Relaxed structures from a DFT study of Cl on C's site in B4C (Cm)

They can include metastable forms and reference structures, such as a clean host or a free molecule. Learned potentials proposed many of the starting structures, and made any amorphous part.

A periodic cell (B96C23Cl, charge +2, atomic moments summing to 0.7 μB), relaxed in r2SCAN:
120
Lattice="-4.8622 0 8.8409 -8.7521 -5.594 -0.0004 8.7521 -5.594 0.0004" pbc="T T T"
B 0.836 -9.748 0.502
B -3.526 -6.953 0.517
B 0.868 -7.034 0.509
B 5.213 -6.955 0.518
B -3.526 -4.239 0.522
B 0.868 -4.151 0.501
B 5.217 -4.234 0.517
B 0.84 -1.437 0.498
B -2.027 -9.296 1.328
B -2.018 -7.499 1.324
B -6.4 -6.502 1.294
B 2.383 -6.498 1.325
B -6.402 -4.686 1.295
B 2.384 -4.689 1.319
B -2.021 -3.692 1.33
B -2.029 -1.896 1.33
B -0.612 -10.278 1.409
B -4.971 -7.47 1.429
B 3.784 -7.493 1.422
B -0.574 -6.512 1.408
B -0.572 -4.667 1.399
B -4.972 -3.715 1.431
B 3.787 -3.695 1.424
B -0.611 -0.911 1.41
B 0.891 -9.74 2.245
B 0.951 -7.017 2.25
B 0.955 -4.158 2.238
B 0.897 -1.448 2.241
B -3.46 -6.958 2.268
B 5.294 -6.97 2.266
B -3.466 -4.234 2.279
B 5.296 -4.219 2.263
B -7.059 -5.594 2.629
B -2.582 -8.396 2.769
B 1.86 -5.589 2.753
B -2.585 -2.797 2.775
B -4.371 -8.381 2.898
B -8.795 -5.595 2.882
B 0.103 -5.575 2.856
B -4.374 -2.809 2.898
C -3.18 -5.598 3.02
C 1.039 -8.386 3.089
C 5.436 -5.594 3.083
C 1.045 -2.799 3.087
B -0.31 -8.386 3.574
B -1.762 -5.621 3.626
B 4.097 -5.594 3.557
B -0.305 -2.796 3.565
Cl -5.841 -5.589 3.987
C -1.651 -8.373 4.078
C 2.759 -5.59 4.072
C -1.643 -2.812 4.077
C -5.084 -8.425 4.401
B 1.893 -8.352 4.412
C -9.482 -5.592 4.38
B 6.295 -5.593 4.406
C -0.467 -5.525 4.398
C -5.083 -2.754 4.399
B 1.894 -2.835 4.413
B -3.087 -5.676 4.554
B -1.587 -9.746 4.939
B -1.68 -7.005 4.921
B 2.79 -6.933 4.942
B -1.621 -4.184 4.919
B 2.797 -4.249 4.943
B -1.586 -1.441 4.936
B -5.935 -7.121 5.02
B -5.925 -4.062 5.018
B -3.022 -10.283 5.846
B -4.449 -9.319 5.779
B -4.456 -7.54 5.825
B -8.829 -6.493 5.752
B -0.072 -6.497 5.779
B -8.827 -4.697 5.751
B -0.046 -4.686 5.779
B -4.439 -3.647 5.809
B -4.452 -1.865 5.773
B -3.023 -0.9 5.846
B -7.418 -7.493 5.858
B 1.342 -7.475 5.858
B -3.065 -4.668 5.93
B -7.415 -3.694 5.856
B 1.355 -3.71 5.869
B -3.102 -6.521 5.98
B -1.507 -9.764 6.684
B -5.899 -6.979 6.729
B -1.511 -7.014 6.671
B 2.852 -6.955 6.695
B -5.89 -4.207 6.724
B -1.515 -4.172 6.672
B 2.858 -4.231 6.697
B -1.507 -1.423 6.681
B -5.026 -8.415 7.235
B -9.383 -5.593 7.203
B -0.637 -5.591 7.207
B -5.021 -2.77 7.227
B -6.816 -8.404 7.335
B -11.179 -5.594 7.309
B -2.441 -5.595 7.348
B -6.818 -2.786 7.333
C -1.378 -8.385 7.499
C -5.758 -5.592 7.516
C 2.974 -5.594 7.522
C -1.374 -2.801 7.498
B -2.72 -8.402 7.983
B -7.102 -5.59 8.015
B 1.632 -5.593 8.004
B -2.716 -2.781 7.977
C -4.058 -8.394 8.495
C -8.444 -5.593 8.494
C 0.292 -5.593 8.499
C -4.055 -2.789 8.488
C -7.538 -8.395 8.807
B -0.512 -8.396 8.831
C -11.916 -5.59 8.786
B -4.871 -5.594 8.83
C -3.132 -5.594 8.816
B 3.857 -5.594 8.824
C -7.536 -2.792 8.81
B -0.51 -2.796 8.83

A periodic cell (B96C23Cl, charge +3), relaxed in r2SCAN:
120
Lattice="-4.8622 0 8.8409 -8.7521 -5.594 -0.0004 8.7521 -5.594 0.0004" pbc="T T T"
B -4.389 -8.374 0.005
B -4.391 -2.817 0.009
B 0.83 -9.715 0.511
B -3.464 -6.958 0.49
B 0.887 -7.022 0.531
B 5.233 -6.961 0.53
B -3.462 -4.23 0.493
B 0.886 -4.165 0.531
B 5.237 -4.227 0.527
B 0.829 -1.47 0.51
B -2 -9.305 1.323
B -1.948 -7.525 1.313
B -6.463 -6.498 1.343
B -6.462 -4.694 1.345
B -1.949 -3.663 1.315
B -2.002 -1.883 1.323
B -0.601 -10.275 1.409
B -0.556 -6.5 1.437
B 2.385 -6.495 1.366
B -0.556 -4.684 1.434
B 2.386 -4.696 1.364
B -0.603 -0.908 1.409
B -4.92 -7.453 1.497
B 3.795 -7.486 1.456
B -4.919 -3.731 1.501
B 3.796 -3.702 1.457
B -3.394 -7.121 2.207
B -3.389 -4.065 2.211
B 0.863 -9.733 2.278
B 0.951 -7.013 2.282
B 5.328 -6.954 2.279
B 0.951 -4.173 2.281
B 5.331 -4.233 2.277
B 0.863 -1.452 2.276
B -5.516 -5.598 2.489
B -2.507 -8.437 2.798
B 1.832 -5.592 2.809
B -2.506 -2.748 2.801
B -4.335 -8.429 2.935
B -8.843 -5.595 2.896
B -7.142 -5.591 2.874
B 0.045 -5.593 2.922
B -4.335 -2.758 2.937
C 1.084 -8.388 3.101
Cl -3.146 -5.595 3.129
C 5.447 -5.593 3.106
C 1.084 -2.799 3.1
B -0.243 -8.375 3.616
B 4.108 -5.592 3.604
B -0.241 -2.809 3.617
C -5.929 -5.592 3.956
C -1.593 -8.39 4.099
C 2.771 -5.592 4.097
C -1.59 -2.79 4.101
B -6.774 -8.379 4.409
C -5.041 -8.384 4.397
C -9.484 -5.591 4.401
B 6.305 -5.593 4.438
B -6.774 -2.81 4.409
C -5.042 -2.799 4.397
C -0.611 -5.592 4.452
B -2.252 -5.59 4.65
B 2.834 -6.958 4.946
B -5.873 -6.93 4.871
B -5.868 -4.258 4.872
B 2.837 -4.228 4.946
B -1.559 -9.754 4.96
B -1.5 -7.074 5.005
B -1.503 -4.107 5.007
B -1.555 -1.428 4.96
B -4.408 -9.285 5.772
B -7.347 -7.452 5.82
B -4.4 -7.476 5.752
B 1.406 -7.503 5.849
B -8.787 -6.49 5.758
B 0.004 -6.505 5.8
B -8.788 -4.694 5.755
B 0.004 -4.684 5.798
B -7.346 -3.733 5.822
B -4.399 -3.711 5.757
B -4.408 -1.903 5.769
B -2.997 -10.275 5.869
B -2.972 -6.51 5.914
B -2.973 -4.674 5.913
B 1.407 -3.683 5.852
B -2.996 -0.909 5.872
B -5.843 -9.802 6.687
B -1.471 -9.766 6.701
B -1.448 -7.025 6.737
B 2.906 -6.976 6.687
B -5.84 -6.945 6.661
B -5.838 -4.24 6.662
B -1.448 -4.163 6.74
B -1.468 -1.417 6.7
B -4.979 -8.372 7.201
B -9.343 -5.591 7.21
B -0.575 -5.594 7.238
B -4.979 -2.811 7.201
B -6.767 -8.374 7.303
B -11.138 -5.593 7.327
B -6.767 -2.813 7.304
B -2.373 -5.595 7.37
C -1.349 -8.406 7.538
C -5.697 -5.593 7.509
C 3.024 -5.595 7.507
C -1.348 -2.779 7.536
B -2.706 -8.38 7.971
B -7.045 -5.593 7.956
B 1.681 -5.598 7.99
B -2.705 -2.805 7.969
C -4.037 -8.373 8.502
C -8.382 -5.592 8.504
C 0.349 -5.595 8.533
C -4.035 -2.812 8.501
C -7.5 -8.385 8.799
C -11.89 -5.592 8.811
B -4.848 -5.594 8.839
C -3.108 -5.593 8.839
B 3.891 -5.593 8.816
C -7.5 -2.8 8.801

A periodic cell (B96C23Cl, charge +1), relaxed in r2SCAN:
120
Lattice="-4.8622 0 8.8409 -8.7521 -5.594 -0.0004 8.7521 -5.594 0.0004" pbc="T T T"
B -0.01 -11.175 0.005
C -2.672 -8.375 0.005
B -0.012 -5.595 0.001
B 0.868 -9.747 0.531
B 0.848 -7.041 0.534
B 5.239 -6.93 0.523
B -3.484 -4.199 0.497
B 0.883 -4.163 0.517
B 5.24 -4.249 0.529
B 0.829 -1.437 0.526
B -3.594 -6.969 0.569
B -6.426 -6.53 1.322
B 2.362 -6.52 1.345
B -6.374 -4.708 1.334
B 2.37 -4.747 1.322
B -1.955 -3.578 1.261
B -1.998 -1.817 1.33
B -2.025 -9.271 1.372
B -5.087 -7.626 1.379
B -2.069 -7.488 1.371
B 3.798 -7.472 1.432
B -0.589 -6.498 1.442
B -0.547 -4.649 1.412
B 3.774 -3.805 1.384
B -4.955 -3.705 1.432
B -0.581 -0.869 1.441
B -0.574 -10.254 1.452
B -3.427 -3.999 2.202
B 0.958 -9.763 2.282
B -3.788 -7.076 2.319
B 0.932 -7.026 2.284
B 5.315 -6.918 2.27
B 0.957 -4.173 2.272
B 5.293 -4.238 2.281
B 0.919 -1.422 2.281
B -2.645 -8.369 2.816
B -6.916 -5.607 2.787
B 1.831 -5.605 2.793
B -2.527 -2.681 2.78
B -4.464 -8.52 2.893
B -8.722 -5.587 2.922
B 0.072 -5.59 2.935
B -4.351 -2.744 2.918
Cl -2.554 -5.305 2.953
C 1.066 -8.397 3.114
C 5.448 -5.58 3.117
C 1.082 -2.805 3.099
B -4.785 -6.081 3.182
B -0.29 -8.394 3.568
B 4.109 -5.578 3.605
B -0.258 -2.787 3.574
C -5.869 -5.609 4.038
C -1.638 -8.371 4.078
C 2.765 -5.596 4.092
C -1.594 -2.777 4.093
B -2.425 -11.178 4.428
C -5.113 -8.444 4.408
C -9.446 -5.578 4.406
B -6.793 -2.809 4.419
C -5.057 -2.792 4.395
B 1.927 -2.807 4.441
C -0.583 -5.591 4.496
B -2.289 -5.555 4.634
B -5.916 -6.97 4.939
B 2.829 -6.96 4.946
B -5.873 -4.256 4.908
B -1.562 -9.738 4.954
B -1.515 -7.052 4.989
B 2.797 -4.248 4.973
B -1.493 -4.094 5.033
B -1.543 -1.416 4.954
B -4.433 -9.304 5.783
B -4.424 -7.509 5.768
B -8.794 -6.481 5.777
B -0.008 -6.503 5.811
B -8.794 -4.681 5.771
B -0.014 -4.68 5.832
B -7.349 -3.721 5.838
B -4.406 -3.692 5.764
B -4.411 -1.893 5.767
B -3.002 -10.278 5.861
B -7.375 -7.469 5.856
B 1.401 -7.494 5.858
B -3.001 -6.513 5.876
B -2.986 -4.66 5.899
B 1.38 -3.693 5.895
B -2.992 -0.903 5.858
B -1.487 -9.759 6.703
B -5.856 -6.964 6.696
B -1.473 -7.021 6.722
B 2.907 -6.967 6.693
B -5.845 -4.227 6.679
B -1.467 -4.164 6.74
B 2.886 -4.217 6.717
B -1.477 -1.415 6.7
B -4.99 -8.391 7.222
B -9.36 -5.583 7.225
B -0.602 -5.593 7.244
B -4.975 -2.8 7.206
B -6.788 -8.374 7.346
B -11.16 -5.592 7.328
B -2.402 -5.602 7.349
B -6.766 -2.793 7.305
C -1.366 -8.392 7.535
C -5.746 -5.591 7.521
C 3.018 -5.597 7.527
C -1.365 -2.79 7.521
B -2.709 -8.391 8.009
B -7.089 -5.617 8.01
B 1.678 -5.598 7.997
B -2.706 -2.774 8.006
C -4.047 -8.391 8.51
C -8.428 -5.602 8.54
C 0.345 -5.592 8.511
C -4.044 -2.794 8.507
B -0.487 -8.377 8.837
C -11.896 -5.591 8.813
C -3.142 -5.614 8.82
C -7.5 -2.753 8.784
B -0.517 -2.831 8.832

A periodic cell (B96C23Cl, charge -1), relaxed in r2SCAN:
120
Lattice="-4.8622 0 8.8409 -8.7521 -5.594 -0.0004 8.7521 -5.594 0.0004" pbc="T T T"
B 0.886 -9.749 0.522
B 0.865 -7.04 0.524
B 5.244 -6.928 0.509
B -3.481 -4.198 0.477
B 0.9 -4.161 0.508
B 5.241 -4.238 0.518
B 0.846 -1.429 0.517
B -3.592 -6.952 0.578
B -1.948 -3.58 1.243
B -6.409 -6.522 1.323
B 2.383 -6.519 1.331
B -6.36 -4.715 1.335
B 2.392 -4.738 1.314
B -1.99 -1.817 1.314
B -0.569 -10.249 1.432
B -2.018 -9.261 1.358
B -5.057 -7.588 1.381
B -2.075 -7.46 1.386
B 3.813 -7.481 1.419
B -0.57 -6.49 1.437
B -0.522 -4.652 1.401
B 3.785 -3.78 1.384
B -4.94 -3.713 1.414
B -0.574 -0.866 1.426
B -3.402 -4.037 2.177
B 0.96 -9.769 2.272
B -3.771 -7.045 2.35
B 0.954 -7.024 2.273
B 5.324 -6.924 2.253
B 0.974 -4.174 2.264
B 5.304 -4.231 2.266
B 0.931 -1.416 2.269
B -2.634 -8.368 2.8
B -6.898 -5.607 2.788
B 1.86 -5.605 2.774
B -2.518 -2.682 2.758
B -4.443 -8.501 2.883
B -8.711 -5.583 2.9
B 0.118 -5.596 2.948
B -4.332 -2.767 2.902
Cl -2.417 -5.215 2.988
C 1.064 -8.398 3.104
C 5.457 -5.582 3.099
C 1.083 -2.801 3.094
B -0.291 -8.363 3.576
B -4.45 -6.044 3.6
B 4.121 -5.575 3.589
B -0.258 -2.811 3.582
C -5.878 -5.612 4
C -1.636 -8.345 4.076
C 2.782 -5.597 4.086
C -1.595 -2.793 4.081
B -2.418 -11.177 4.415
C -5.107 -8.445 4.402
C -9.444 -5.577 4.388
B -6.787 -2.817 4.409
C -5.052 -2.807 4.388
B 1.941 -2.802 4.431
B -3.152 -5.759 4.529
C -0.533 -5.593 4.477
B -1.561 -9.72 4.941
B 2.835 -6.97 4.933
B -5.914 -6.949 4.927
B -1.581 -6.919 4.911
B -5.885 -4.28 4.9
B -1.543 -1.431 4.939
B -1.485 -4.218 4.957
B 2.802 -4.246 4.967
B -4.437 -9.305 5.781
B -7.368 -7.467 5.847
B -4.424 -7.524 5.817
B 1.398 -7.494 5.844
B -8.794 -6.482 5.76
B 0.007 -6.479 5.77
B -8.796 -4.682 5.754
B 0.004 -4.688 5.806
B -7.351 -3.72 5.829
B -4.412 -3.698 5.786
B -4.412 -1.902 5.759
B -2.99 -0.904 5.846
B -3 -10.277 5.851
B -2.999 -4.676 5.878
B 1.383 -3.693 5.888
B -2.988 -6.572 5.961
B -1.483 -9.758 6.689
B -5.858 -6.968 6.695
B -1.453 -7.013 6.683
B 2.903 -6.969 6.679
B -5.852 -4.226 6.675
B -1.467 -4.178 6.671
B 2.881 -4.221 6.712
B -1.477 -1.419 6.684
B -5.009 -8.405 7.235
B -9.359 -5.586 7.207
B -0.594 -5.597 7.222
B -4.986 -2.796 7.205
B -6.793 -8.379 7.344
B -11.157 -5.593 7.317
B -2.384 -5.594 7.338
B -6.769 -2.788 7.293
C -1.346 -8.388 7.513
C -5.738 -5.591 7.526
C 3.016 -5.601 7.515
C -1.366 -2.801 7.493
B -2.7 -8.36 7.955
B -7.081 -5.618 8.01
B 1.666 -5.593 7.962
B -2.708 -2.796 7.968
C -4.03 -8.393 8.497
C -8.425 -5.599 8.516
C 0.345 -5.587 8.504
C -4.038 -2.789 8.496
B -4.871 -11.173 8.836
C -7.538 -8.375 8.837
B -0.48 -8.376 8.821
C -11.891 -5.593 8.804
B -4.851 -5.593 8.835
C -3.111 -5.61 8.813
B -0.516 -2.82 8.822
C -7.495 -2.749 8.769

A periodic cell (B96C23Cl, atomic moments summing to 0.6 μB), relaxed in r2SCAN:
120
Lattice="-4.8622 0 8.8409 -8.7521 -5.594 -0.0004 8.7521 -5.594 0.0004" pbc="T T T"
B 8.723 -5.588 0.009
B 0.839 -9.751 0.531
B 0.851 -7.04 0.533
B 5.236 -6.941 0.532
B -3.533 -4.218 0.528
B 0.874 -4.16 0.52
B 5.239 -4.247 0.537
B 0.825 -1.435 0.528
B -3.585 -6.971 0.555
B -6.42 -6.527 1.314
B 2.363 -6.503 1.336
B -6.403 -4.696 1.315
B 2.369 -4.73 1.323
B -2.002 -3.621 1.286
B -2.031 -9.273 1.375
B -5.076 -7.611 1.373
B -2.075 -7.483 1.367
B 3.784 -7.454 1.411
B -0.58 -6.506 1.436
B -0.553 -4.659 1.41
B 3.774 -3.785 1.39
B -5.026 -3.659 1.388
B -2.018 -1.861 1.353
B -0.59 -10.264 1.458
B -0.592 -0.888 1.453
B 0.948 -9.77 2.283
B -3.787 -7.033 2.302
B 0.94 -7.024 2.283
B 5.299 -6.949 2.283
B -3.623 -4.153 2.268
B 0.95 -4.17 2.277
B 5.29 -4.228 2.286
B 0.933 -1.418 2.283
B -2.648 -8.357 2.812
B -6.881 -5.599 2.791
B 1.84 -5.6 2.791
B -2.585 -2.76 2.786
B -4.451 -8.476 2.89
B -8.712 -5.591 2.925
B 0.093 -5.595 2.948
B -4.391 -2.755 2.909
B -4.6 -5.732 3.021
Cl -2.407 -5.357 2.982
C 1.065 -8.396 3.112
C 5.448 -5.59 3.112
C 1.073 -2.8 3.106
B -0.29 -8.393 3.563
B 4.111 -5.583 3.601
B -0.274 -2.797 3.569
C -5.793 -5.599 4.007
C -1.633 -8.372 4.081
C 2.77 -5.594 4.096
C -1.613 -2.799 4.09
B -6.813 -8.385 4.436
C -5.106 -8.421 4.397
B -11.176 -5.59 4.421
C -9.444 -5.587 4.404
B -6.801 -2.809 4.426
C -5.079 -2.785 4.397
C -0.546 -5.601 4.529
B -2.257 -5.578 4.652
B -1.559 -9.744 4.949
B -5.886 -6.935 4.905
B -5.872 -4.262 4.895
B -1.549 -1.429 4.948
B -1.496 -7.065 5.014
B 2.82 -6.959 4.955
B 2.805 -4.234 4.966
B -1.479 -4.102 5.048
B -4.429 -9.297 5.773
B -7.359 -7.457 5.844
B -4.415 -7.502 5.757
B -8.796 -6.489 5.773
B 0.005 -6.509 5.837
B -8.797 -4.69 5.77
B 0.004 -4.68 5.849
B -7.35 -3.729 5.838
B -4.407 -3.694 5.764
B -4.417 -1.897 5.769
B -3.003 -10.279 5.853
B 1.401 -7.501 5.873
B -2.988 -6.518 5.882
B -2.978 -4.665 5.898
B 1.392 -3.683 5.894
B -2.997 -0.905 5.853
B -1.489 -9.764 6.698
B -5.849 -6.958 6.681
B -1.465 -7.023 6.734
B 2.902 -6.973 6.701
B -5.845 -4.232 6.677
B -1.459 -4.168 6.749
B 2.895 -4.212 6.711
B -1.484 -1.42 6.696
B -4.983 -8.384 7.212
B -9.368 -5.59 7.219
B -4.977 -2.804 7.208
B -6.78 -8.37 7.338
B -11.17 -5.594 7.322
B -0.594 -5.595 7.261
B -6.771 -2.81 7.317
B -2.395 -5.601 7.354
C -1.369 -8.396 7.528
C -5.75 -5.593 7.525
C 3.01 -5.594 7.522
C -1.367 -2.791 7.523
B -2.707 -8.403 8.02
B -7.096 -5.609 8.014
B 1.675 -5.598 8.008
B -2.704 -2.775 8.019
C -4.05 -8.393 8.511
C -8.44 -5.6 8.529
C 0.347 -5.596 8.53
C -4.047 -2.793 8.509
C -7.53 -8.378 8.836
B -0.502 -8.373 8.835
C -11.912 -5.595 8.809
B -4.871 -5.596 8.84
C -3.14 -5.608 8.82
C -7.511 -2.785 8.807
B -0.511 -2.831 8.832

A periodic cell (B96C23Cl, charge +2, atomic moments summing to 0.6 μB), relaxed in r2SCAN:
120
Lattice="-4.8622 0 8.8409 -8.7521 -5.594 -0.0004 8.7521 -5.594 0.0004" pbc="T T T"
B -4.397 -8.376 0.024
B 4.372 -8.377 0.006
B 0.007 -5.594 0.007
B 0.834 -9.731 0.536
B -3.477 -6.951 0.511
B 0.885 -7.023 0.538
B 5.251 -6.941 0.532
B -3.481 -4.214 0.501
B 0.88 -4.163 0.537
B 5.241 -4.224 0.542
B 0.824 -1.464 0.529
B -2 -9.302 1.338
B -1.957 -7.515 1.337
B -1.96 -3.663 1.333
B -2 -1.877 1.327
B -0.603 -10.282 1.413
B 3.808 -7.459 1.438
B -6.47 -6.504 1.351
B -0.557 -6.497 1.449
B 2.387 -6.487 1.362
B -6.4 -4.675 1.36
B -0.561 -4.683 1.445
B 2.384 -4.692 1.365
B -0.613 -0.901 1.417
B -4.941 -7.464 1.513
B -4.947 -3.682 1.457
B 3.799 -3.707 1.464
B -3.403 -7.11 2.226
B -3.413 -4.052 2.207
B 0.883 -9.745 2.278
B 0.955 -7.013 2.286
B 5.326 -6.948 2.281
B 0.95 -4.171 2.287
B 5.329 -4.23 2.29
B 0.851 -1.447 2.281
B -5.485 -5.744 2.533
B -2.511 -8.428 2.81
B 1.834 -5.591 2.81
B -2.515 -2.749 2.801
B -4.343 -8.428 2.948
B -8.836 -5.592 2.902
B -7.137 -5.6 2.915
B 0.049 -5.592 2.926
B -4.35 -2.758 2.92
C 1.085 -8.387 3.104
C 5.449 -5.59 3.116
C 1.081 -2.801 3.11
Cl -3.262 -5.578 3.174
B -0.243 -8.387 3.609
B 4.109 -5.596 3.607
B -0.25 -2.797 3.608
C -5.992 -5.629 3.993
C -1.589 -8.392 4.107
C 2.772 -5.594 4.101
C -1.595 -2.785 4.104
B -2.443 -11.186 4.446
B -6.786 -8.389 4.427
C -5.051 -8.389 4.414
C -9.48 -5.591 4.41
C -0.614 -5.59 4.449
B -6.777 -2.814 4.414
C -5.048 -2.802 4.395
B -2.249 -5.586 4.626
B -5.901 -6.941 4.899
B -5.872 -4.275 4.871
B -1.557 -9.756 4.969
B -1.503 -7.07 5.004
B 2.833 -6.962 4.95
B 2.833 -4.233 4.96
B -1.506 -4.104 5.007
B -1.555 -1.427 4.968
B -4.411 -9.287 5.786
B -7.356 -7.47 5.843
B -4.407 -7.479 5.762
B -8.79 -6.495 5.773
B 0 -6.503 5.803
B -8.788 -4.697 5.767
B 0 -4.684 5.802
B -7.346 -3.732 5.829
B -4.402 -3.713 5.755
B -4.409 -1.905 5.773
B -2.998 -10.275 5.877
B 1.405 -7.502 5.855
B -2.972 -6.505 5.909
B -2.97 -4.673 5.909
B 1.403 -3.692 5.87
B -2.998 -0.908 5.876
B -1.472 -9.764 6.71
B -5.847 -6.954 6.679
B -1.453 -7.019 6.736
B -5.84 -4.241 6.664
B -1.452 -4.16 6.742
B 2.908 -4.214 6.704
B -5.845 -1.385 6.692
B -1.474 -1.416 6.711
B -4.977 -8.377 7.217
B -9.348 -5.59 7.221
B -0.576 -5.588 7.241
B -4.979 -2.814 7.205
B -6.772 -8.378 7.322
B -11.147 -5.591 7.338
B -6.767 -2.812 7.308
B -2.375 -5.592 7.368
C -1.352 -8.395 7.538
C -5.709 -5.594 7.518
C 3.031 -5.601 7.514
C -1.354 -2.78 7.549
B -2.701 -8.39 7.999
B -7.056 -5.587 7.971
B 1.693 -5.59 8.009
B -2.71 -2.797 7.988
C -4.035 -8.382 8.519
C -8.392 -5.586 8.517
C 0.356 -5.578 8.531
C -4.042 -2.808 8.511
C -7.508 -8.376 8.818
C -11.874 -5.586 8.829
C -3.116 -5.59 8.839
B 3.897 -5.593 8.826
C -7.501 -2.791 8.803

A periodic cell (B96C23Cl, charge +2, atomic moments summing to 0.6 μB), relaxed in r2SCAN:
120
Lattice="-4.8622 0 8.8409 -8.7521 -5.594 -0.0004 8.7521 -5.594 0.0004" pbc="T T T"
B -4.388 -8.37 0.006
B -4.388 -2.805 0.002
B 0.83 -9.739 0.488
B 0.863 -7.023 0.513
B 5.225 -6.956 0.527
B -3.524 -4.245 0.549
B 0.86 -4.155 0.515
B 5.227 -4.218 0.529
B 0.832 -1.437 0.485
B -3.527 -6.927 0.553
B -2.029 -9.266 1.338
B -6.41 -6.496 1.292
B 2.377 -6.491 1.329
B -6.411 -4.684 1.291
B 2.378 -4.687 1.327
B -2.029 -1.909 1.334
B -0.627 -10.263 1.396
B -4.973 -7.459 1.443
B -2.022 -7.463 1.365
B 3.787 -7.483 1.421
B -0.581 -6.493 1.434
B -0.582 -4.682 1.432
B -4.972 -3.713 1.441
B -2.021 -3.712 1.365
B 3.787 -3.689 1.429
B -0.627 -0.911 1.397
B 0.877 -9.73 2.226
B 0.879 -1.45 2.223
B 0.946 -7.009 2.254
B 5.301 -6.967 2.269
B -3.477 -6.927 2.332
B -3.473 -4.242 2.328
B 0.944 -4.168 2.255
B 5.303 -4.206 2.272
B -7.118 -5.59 2.604
B -2.582 -8.372 2.795
B 1.834 -5.588 2.771
B -2.583 -2.799 2.795
B -4.373 -8.376 2.898
B -8.823 -5.589 2.861
B 0.065 -5.589 2.89
B -4.375 -2.798 2.892
C 1.057 -8.385 3.078
C 5.449 -5.588 3.084
C 1.057 -2.793 3.078
C -3.288 -5.582 3.179
B -0.292 -8.39 3.543
B 4.107 -5.587 3.548
B -0.292 -2.785 3.543
Cl -5.995 -5.587 3.981
C -1.615 -8.39 4.079
C 2.771 -5.587 4.072
C -1.614 -2.783 4.079
B -2.18 -5.588 4.258
C -5.08 -8.413 4.385
B 1.893 -8.341 4.41
C -9.472 -5.586 4.379
C -0.583 -5.585 4.408
B 6.307 -5.589 4.407
C -5.079 -2.76 4.381
B 1.894 -2.836 4.41
B -3.83 -5.566 4.632
B -1.567 -9.749 4.938
B -1.482 -7.054 4.949
B 2.813 -6.934 4.937
B 2.816 -4.242 4.938
B -1.477 -4.121 4.95
B -1.564 -1.426 4.937
B -5.959 -7.113 5.004
B -5.956 -4.064 5.002
B -4.423 -7.489 5.735
B -4.424 -3.694 5.728
B -3.006 -10.276 5.839
B -4.422 -9.297 5.761
B -8.813 -6.487 5.761
B -0.009 -6.488 5.786
B -8.814 -4.692 5.758
B -0.006 -4.691 5.784
B -4.421 -1.882 5.755
B -3.005 -0.899 5.84
B -7.41 -7.499 5.863
B 1.382 -7.465 5.867
B -2.95 -6.502 5.852
B -2.937 -4.674 5.851
B -7.41 -3.677 5.863
B 1.383 -3.711 5.87
B -1.496 -9.762 6.687
B -5.879 -6.963 6.712
B -1.45 -7.022 6.691
B 2.891 -6.964 6.687
B -5.877 -4.215 6.711
B -1.45 -4.153 6.694
B 2.891 -4.213 6.688
B -1.495 -1.413 6.686
B -4.98 -8.383 7.206
B -9.371 -5.587 7.209
B -0.606 -5.588 7.23
B -4.977 -2.795 7.204
B -6.787 -8.384 7.339
B -11.176 -5.589 7.306
B -2.404 -5.589 7.331
B -6.787 -2.794 7.337
C -1.362 -8.389 7.51
C -5.755 -5.589 7.511
C 2.996 -5.59 7.493
C -1.362 -2.786 7.512
B -2.7 -8.395 8.004
B -7.095 -5.587 8.031
B 1.661 -5.585 8.003
B -2.698 -2.782 8.009
C -4.046 -8.377 8.487
C -8.439 -5.586 8.509
C 0.327 -5.584 8.518
C -4.046 -2.801 8.487
C -7.524 -8.368 8.827
C -11.918 -5.586 8.781
B -4.874 -5.589 8.836
C -3.136 -5.588 8.806
B 3.851 -5.589 8.813
C -7.521 -2.803 8.825
